Relaxed crystal structures

FePO4 (P6422), relaxed in r2SCAN:
{"group": "P6_422", "cell": {"a": 5.324, "c": 11.727}, "sites": [["Fe", "3c", 0.5, 0, 0], ["P", "3d", 0.5, 0, 0.5], ["O", "12k", 0.1869, 0.4225, 0.7585]]}

FeGeO3 (P-1), relaxed in r2SCAN:
{"group": "P-1", "cell": {"a": 4.906, "b": 4.921, "c": 5.435, "alpha": 66.23, "beta": 64.56, "gamma": 60.49}, "sites": [["Fe", "2i", 0.1645, 0.1175, 0.0645], ["Ge", "2i", 0.3423, 0.3442, 0.4676], ["O", "2i", 0.0618, 0.4413, 0.2723], ["O", "2i", 0.282, 0.9496, 0.7204], ["O", "2i", 0.449, 0.7039, 0.2771]]}

FeVO3 (R3c), relaxed in r2SCAN:
{"group": "R3c", "cell": {"a": 4.994, "c": 13.817}, "sites": [["Fe", "6a", 0, 0, 0.353], ["V", "6a", 0, 0, 0.1479], ["O", "18b", 0.302, -0.0188, 0.2431]]}

FeCr3O6 (R3), relaxed in r2SCAN:
{"group": "R3", "cell": {"a": 4.985, "c": 13.601}, "sites": [["Fe", "3a", 0, 0, 0.354], ["Cr", "3a", 0, 0, 0.1502], ["Cr", "3a", 0, 0, 0.6451], ["Cr", "3a", 0, 0, 0.8449], ["O", "9b", 0.3077, 0, 0.2441], ["O", "9b", 0.0089, 0.7028, 0.7461]]}

Fe3Cr5O12 (R3), relaxed in r2SCAN:
{"group": "R3", "cell": {"a": 4.996, "c": 27.113}, "sites": [["Cr", "3a", 0, 0, 0.0742], ["Fe", "3a", 0, 0, 0.1771], ["Cr", "3a", 0, 0, 0.3238], ["Fe", "3a", 0, 0, 0.427], ["Cr", "3a", 0, 0, 0.576], ["Fe", "3a", 0, 0, 0.6775], ["Cr", "3a", 0, 0, 0.8241], ["Cr", "3a", 0, 0, 0.9225], ["O", "9b", 0.6988, 0.0086, 0.1227], ["O", "9b", 0.9908, 0.3006, 0.3727], ["O", "9b", 0.6916, 0, 0.6221], ["O", "9b", 0.9915, 0.2993, 0.8732]]}

FeCrO3 (R-3), relaxed in r2SCAN:
{"group": "R-3", "cell": {"a": 5.001, "c": 27.169}, "sites": [["Cr", "6c", 0, 0, 0.0752], ["Fe", "6c", 0, 0, 0.1792], ["Cr", "6c", 0, 0, 0.3267], ["Fe", "6c", 0, 0, 0.4259], ["O", "18f", 1.0009, 0.3042, 0.1239], ["O", "18f", 0.6914, 0.0005, 0.3739]]}
